Relaxed point defects in SnCNSF (Pnma)

Each is one defect in a periodic cell, named by the atoms that it adds and removes. Nearby atoms may have rearranged, and its site needn't be the most stable one. Unless it was free, the lattice is the bulk crystal's, which may come from another functional.

One interstitial Cs atom (C16CsF16N16S16Sn16, charge +1), loosely relaxed in r2SCAN+rVV10:
81
Lattice="7.599 -8.5847 0 7.599 8.5847 0 0 0 11.9052" pbc="T T T"
F 8.125 3.235 0.191
F 8.133 7.465 0.19
F 8.226 -5.361 0.322
F 8.231 -1.095 0.314
N 12.686 -0.603 0.28
N 5.069 2.736 0.276
N 5.245 -5.444 0.467
N 5.242 -1.011 0.457
Sn 8.758 5.338 1.033
C 11.835 -0.535 1.099
Sn 1.008 0.992 1.126
Sn 8.602 1.125 1.131
C 4.224 2.661 1.1
Sn 8.546 -3.229 1.249
C 4.334 -1.07 1.209
C 11.933 3.193 1.215
Cs 5.312 5.357 1.785
S 3.133 -1.144 2.286
S 10.76 -0.641 2.297
S 3.155 2.761 2.305
S 10.73 3.256 2.289
S 6.989 -5.421 3.583
S 6.993 -1.023 3.584
S 7.012 3.046 3.648
S 7.001 7.677 3.65
C 8.154 -5.413 4.699
Sn 4.873 -3.222 4.732
C 8.156 -1.042 4.702
C 8.178 3.194 4.745
C 8.177 7.515 4.736
Sn 4.833 1.022 4.805
Sn 12.43 1.119 4.805
Sn 4.802 5.362 5.212
N 9.04 -5.41 5.481
N 1.462 -1.195 5.506
N 9.041 -1.056 5.485
N 9.054 3.304 5.526
F 4.456 -1.088 5.649
F 12.047 3.222 5.644
F 12.023 -1.078 5.846
F 4.422 3.212 5.841
F 3.296 -3.227 6.32
F 3.189 1.029 6.327
F 10.79 1.102 6.334
N 6.272 -3.218 6.408
F 10.756 -3.226 6.52
N 6.224 1.027 6.499
N 13.818 1.139 6.498
N 6.129 5.368 6.9
C 7.128 -3.227 7.221
Sn 2.848 -1.126 7.211
Sn 10.449 3.251 7.22
C 7.112 -7.521 7.264
Sn 10.311 -5.492 7.287
Sn 10.31 -0.965 7.288
C 7.115 1.082 7.268
C 7.136 5.357 7.521
S 8.277 -7.609 8.375
S 8.255 -3.236 8.371
S 8.279 1.146 8.383
S 8.417 5.346 8.48
S 4.588 -3.217 9.43
S 4.468 0.967 9.422
S 12.069 1.17 9.431
S 11.967 -3.22 9.542
C 3.416 -3.239 10.523
Sn 14.161 -0.985 10.507
C 3.295 0.953 10.532
C 10.891 1.164 10.533
Sn 6.545 3.098 10.505
Sn 6.636 -5.363 10.649
Sn 6.634 -1.092 10.645
C 10.861 -3.234 10.706
N 2.408 0.946 11.311
N 9.997 1.152 11.303
N 10.108 5.323 11.279
F 7.089 -7.495 11.376
F 7.076 1.034 11.388
F 6.969 5.35 11.408
N 10.035 -3.249 11.553
F 6.987 -3.228 11.65

One interstitial Cs atom (C16CsF16N16S16Sn16, charge -1), loosely relaxed in r2SCAN+rVV10:
81
Lattice="7.599 -8.5847 0 7.599 8.5847 0 0 0 11.9052" pbc="T T T"
F 8.205 7.507 0.122
F 8.196 3.228 0.191
N 5.283 -5.539 0.509
F 8.217 -5.36 0.49
F 8.239 -1.08 0.484
N 5.305 -0.876 0.521
N 12.945 -0.301 0.535
N 5.35 2.487 0.49
Sn 8.648 5.369 1.027
Sn 1.013 1.007 1.144
Sn 8.599 1.129 1.163
C 4.381 -0.976 1.254
C 12.025 -0.263 1.295
C 4.436 2.431 1.257
C 11.968 3.134 1.256
Sn 8.599 -3.221 1.43
Cs 4.862 5.358 1.443
S 3.157 -1.115 2.289
S 10.816 -0.504 2.332
S 3.226 2.658 2.303
S 10.756 3.257 2.307
S 6.924 -5.382 3.622
S 6.949 -1.073 3.612
S 6.868 3.217 3.638
S 6.884 7.541 3.643
C 8.087 -5.392 4.74
Sn 4.81 -3.22 4.716
C 8.106 -1.061 4.734
C 8.065 3.247 4.714
C 8.085 7.49 4.712
Sn 4.812 1.017 4.757
Sn 12.416 1.138 4.802
Sn 12.29 -3.216 5.022
N 8.97 -5.409 5.523
N 1.399 -1.119 5.462
N 8.992 -1.045 5.516
N 8.975 3.26 5.467
F 4.391 -1.106 5.657
F 4.319 3.205 5.683
F 11.976 3.234 5.677
F 11.958 -1.072 5.773
F 3.176 -3.224 6.261
F 3.173 1.033 6.309
F 10.761 1.106 6.335
N 6.174 -3.207 6.429
F 10.696 -3.218 6.446
N 6.166 1.058 6.477
N 13.767 1.122 6.533
N 6.009 5.307 6.714
C 7.062 -3.209 7.209
Sn 2.754 -1.117 7.188
C 7.085 1.064 7.22
Sn 10.326 3.256 7.201
C 7.097 -7.53 7.259
Sn 10.322 -5.469 7.264
Sn 10.305 -0.994 7.277
C 6.986 5.359 7.382
S 8.304 -7.59 8.322
S 8.233 -3.225 8.309
S 8.264 1.093 8.315
S 8.234 5.397 8.383
S 4.515 -3.219 9.484
S 4.464 0.924 9.454
S 12.046 1.258 9.472
S 11.861 -3.27 9.676
C 3.29 -3.229 10.519
C 10.585 -3.252 10.649
Sn 14.085 -0.863 10.61
C 3.306 0.99 10.578
C 10.888 1.195 10.595
Sn 6.528 3.051 10.596
Sn 6.67 -5.233 10.772
Sn 6.679 -1.186 10.769
N 9.95 5.35 11.24
F 7.259 -7.428 11.254
F 7.255 0.986 11.277
N 9.671 -3.231 11.411
N 2.447 1.049 11.384
N 10.028 1.134 11.4
F 6.976 5.355 11.479
F 6.844 -3.223 11.893

One interstitial Cs atom (C16CsF16N16S16Sn16, atomic moments summing to 0.4 μB), relaxed in r2SCAN+rVV10:
81
Lattice="7.599 -8.5847 0 7.599 8.5847 0 0 0 11.9052" pbc="T T T"
F 8.176 7.506 0.128
F 8.165 3.24 0.167
N 5.241 -5.51 0.507
F 8.191 -5.352 0.471
F 8.21 -1.079 0.461
N 5.255 -0.902 0.513
N 12.884 -0.363 0.485
N 5.289 2.52 0.466
Sn 8.632 5.365 1.022
Sn 1.004 1.012 1.147
Sn 8.58 1.134 1.151
C 4.385 2.464 1.237
C 4.338 -1.01 1.251
C 11.976 -0.323 1.25
C 11.93 3.168 1.255
Sn 8.55 -3.228 1.405
Cs 4.907 5.354 1.519
S 3.119 -1.137 2.299
S 10.809 -0.498 2.345
S 3.213 2.658 2.325
S 10.722 3.281 2.316
S 6.959 -5.394 3.607
S 6.974 -1.052 3.606
S 6.893 3.191 3.63
S 6.902 7.559 3.628
C 8.111 -5.402 4.735
Sn 4.828 -3.218 4.727
C 8.123 -1.047 4.735
C 8.084 3.245 4.713
C 8.094 7.487 4.709
Sn 4.815 1.017 4.786
Sn 12.413 1.133 4.81
Sn 12.315 -3.215 5.046
N 8.987 -5.411 5.527
N 1.396 -1.133 5.471
N 9.004 -1.045 5.523
N 8.986 3.263 5.475
F 4.413 -1.096 5.649
F 4.348 3.211 5.728
F 12.003 3.236 5.657
F 11.972 -1.068 5.779
F 3.187 -3.225 6.253
F 3.171 1.032 6.317
F 10.771 1.102 6.333
N 6.205 -3.215 6.428
F 10.734 -3.224 6.46
N 6.183 1.059 6.506
N 13.777 1.119 6.539
N 6.056 5.326 6.726
C 7.085 -3.221 7.216
Sn 2.783 -1.128 7.183
Sn 10.371 3.266 7.188
C 7.097 -7.529 7.276
Sn 10.33 -5.455 7.277
Sn 10.314 -0.994 7.291
C 7.097 1.081 7.252
C 7.023 5.356 7.406
S 8.235 -3.229 8.34
S 8.277 1.124 8.348
S 8.293 -7.598 8.353
S 8.268 5.379 8.42
S 4.45 0.923 9.441
S 4.526 -3.217 9.458
S 12.034 1.247 9.452
S 11.884 -3.244 9.67
C 3.316 -3.227 10.517
Sn 14.111 -0.867 10.564
C 3.297 0.978 10.569
C 10.883 1.186 10.582
Sn 6.521 3.046 10.564
Sn 6.653 -5.254 10.747
C 10.618 -3.23 10.66
Sn 6.666 -1.165 10.75
N 9.985 5.352 11.247
F 7.209 -7.444 11.288
F 7.216 1.002 11.288
N 9.696 -3.221 11.41
N 2.435 1.029 11.373
N 10.021 1.128 11.385
F 6.94 5.371 11.48
F 6.829 -3.224 11.84
